Relaxed surfaces of In3AlBi4 (P-43m)

Miller indices refer to the conventional cell with roughly a = 6.4 Å. A slab's termination, or an adsorbate's site, needn't be the most stable one. Unless it was free, the lattice is the bulk crystal's, which may come from another functional.

A (110) slab (3 Al, 12 Bi and 9 In atoms), relaxed in r2SCAN+rVV10 with the first 8 atoms held:
24
Lattice="6.619 0 0 0 9.3606 0 0 0 26.2394" pbc="T T F"
Al 0 0 11.91
Bi 5.02 2.261 11.91
In 0 4.68 11.91
Bi 5.02 7.099 11.91
Bi 1.599 0 14.172
In 3.309 2.34 14.25
Bi 1.599 4.68 14.329
In 3.309 7.02 14.25
Bi 4.831 2.461 6.909
Bi 4.831 6.9 6.909
In 6.14 0 7.765
Al 6.164 4.68 7.858
In 3.414 2.328 9.464
Bi 1.69 4.68 9.549
In 3.414 7.033 9.464
Bi 1.665 0 9.699
Bi 5.1 2.412 16.545
Bi 5.1 6.949 16.545
In 0.135 0 16.705
Al 0.078 4.68 16.659
In 2.855 2.373 18.342
In 2.855 6.987 18.342
Bi 1.297 4.68 19.128
Bi 1.505 0 19.281

A (110) slab (6 Al, 24 Bi and 18 In atoms), relaxed in r2SCAN+rVV10 with the first 24 atoms held:
48
Lattice="9.3606 0 0 0 13.2379 0 0 0 28.5009" pbc="T T F"
Bi 4.68 5.02 11.91
Bi 4.68 11.639 11.91
In 2.34 3.309 11.989
In 7.02 3.309 11.989
In 2.34 9.928 11.989
In 7.02 9.928 11.989
Bi 0 5.02 12.068
Bi 0 11.639 12.068
Al 0 0 14.329
In 4.68 0 14.329
Bi 2.261 1.599 14.329
Bi 7.099 1.599 14.329
Al 0 6.619 14.329
In 4.68 6.619 14.329
Bi 2.261 8.218 14.329
Bi 7.099 8.218 14.329
Bi 0 5.02 16.591
Bi 0 11.639 16.591
In 2.34 3.309 16.669
In 7.02 3.309 16.669
Bi 4.68 5.02 16.748
In 2.34 9.928 16.669
In 7.02 9.928 16.669
Bi 4.68 11.639 16.748
Bi 4.68 5.609 7.135
Bi 0 11.77 7.052
Bi 4.68 11.892 7.216
In 2.342 10.377 8.038
In 7.019 10.377 8.038
In 2.388 4.297 8.336
In 6.972 4.297 8.336
In 0 5.851 9.25
Al 4.68 0.005 9.607
Bi 2.411 1.644 9.607
Bi 6.95 1.644 9.607
In 0 13.202 9.589
Al 4.68 6.75 9.655
Bi 2.211 8.051 9.73
Bi 7.15 8.051 9.73
In 0 1.096 18.054
Al 4.68 0.644 18.346
In 0 7.22 18.539
Al 4.68 6.564 18.964
Bi 2.542 8.41 19.245
Bi 6.819 8.41 19.245
Bi 2.609 2.101 19.394
Bi 6.751 2.101 19.394
Bi 4.68 4.139 20.573

A (100) slab (2 Al, 8 Bi and 6 In atoms), relaxed in r2SCAN+rVV10:
16
Lattice="6.619 0 0 0 6.619 0 0 0 27.6979" pbc="T T F"
In 3.309 0 8.738
Bi 5.38 1.874 8.809
Bi 1.239 4.745 8.809
Al 0 0 10.538
In 3.309 3.309 10.465
Bi 1.652 1.558 12.141
Bi 4.967 5.061 12.141
In 0 3.309 13.748
In 3.309 0 13.95
Bi 5.061 1.652 15.557
Bi 1.558 4.967 15.557
Al 0 0 17.16
In 3.309 3.309 17.232
Bi 1.874 1.239 18.888
Bi 4.745 5.38 18.888
In 0 3.309 18.96

A (210) slab (4 Al, 16 Bi and 12 In atoms), relaxed in r2SCAN+rVV10 with the first 10 atoms held:
32
Lattice="6.619 0 0 0 14.8004 0 0 0 26.2008" pbc="T T F"
Bi 1.599 11.125 11.521
Bi 5.02 3.775 11.62
Al 0 5.92 12.336
In 3.309 13.32 12.336
Bi 5.02 8.066 13.051
Bi 1.599 0.715 13.15
In 3.309 2.96 13.816
In 0 10.36 13.816
Bi 1.599 5.205 14.481
Bi 5.02 12.655 14.58
Bi 2.096 11.942 7.415
In 0.696 8.946 7.733
Bi 1.434 2.214 8.275
Bi 4.432 10.056 8.386
In 2.866 14.515 8.559
Al 6.582 11.728 9.362
In 2.81 4.225 9.82
Bi 1.329 6.712 10.015
Bi 5.187 14.005 10.139
In 0.114 1.561 10.802
In 3.266 8.808 10.822
Al 6.576 14.797 15.319
In 3.41 7.339 15.359
Bi 1.854 9.687 15.988
Bi 4.794 2.051 16.23
In 6.09 4.698 16.406
In 3.289 12.112 16.871
In 1.639 2.069 17.007
Al 6.246 9.292 17.452
Bi 1.037 13.795 17.769
Bi 4.856 6.902 17.872
Bi 5.564 11.657 18.716

A (331) slab (7 Al, 28 Bi and 21 In atoms), relaxed in r2SCAN+rVV10 with the first 24 atoms held:
56
Lattice="9.3606 0 0 4.6803 20.401 0 0 0 24.0399" pbc="T T F"
Bi 9.361 13.922 10.267
Bi 2.419 3.812 10.369
Bi 6.942 3.812 10.369
Bi 4.68 13.886 10.42
Al 4.68 5.369 10.736
In 9.361 5.369 10.736
In 7.02 15.569 10.736
In 11.701 15.569 10.736
Bi 9.361 20.365 11.785
Bi 2.419 10.255 11.888
Bi 6.942 10.255 11.888
Bi 4.68 20.329 11.939
In 2.34 1.611 12.254
In 7.02 1.611 12.254
Al 4.68 11.811 12.254
In 9.361 11.811 12.254
Bi 4.68 6.406 13.304
Bi 6.942 16.697 13.406
Bi 11.779 16.697 13.406
Bi 9.361 6.37 13.457
In 2.34 8.053 13.773
In 7.02 8.053 13.773
Al 4.68 18.254 13.773
In 9.361 18.254 13.773
Bi 9.361 0.764 7.054
Bi 7.137 10.968 7.101
Bi 11.584 10.968 7.101
Bi 4.68 0.542 7.158
In 2.366 1.839 8.236
In 6.995 1.839 8.236
In 4.68 12.028 8.176
Al 9.361 12.026 8.272
Bi 9.361 7.292 8.616
Bi 4.68 7.238 8.741
Bi 7.117 17.581 8.679
Bi 11.605 17.581 8.679
In 2.33 8.908 9.233
In 7.03 8.908 9.233
In 4.68 19.119 9.199
Al 9.361 19.104 9.265
Al 9.361 4.062 14.823
In 6.97 14.309 14.946
In 11.751 14.309 14.946
In 4.68 4.117 14.978
Bi 4.68 12.593 14.957
Bi 2.252 2.584 15.111
Bi 7.109 2.584 15.111
Bi 9.361 12.723 15.129
Al 9.361 10.183 16.173
In 6.978 20.31 16.211
In 11.744 20.31 16.211
In 4.68 10.011 16.306
Bi 4.68 18.629 16.532
Bi 2.181 8.626 16.689
Bi 7.179 8.626 16.689
Bi 9.361 18.805 16.687
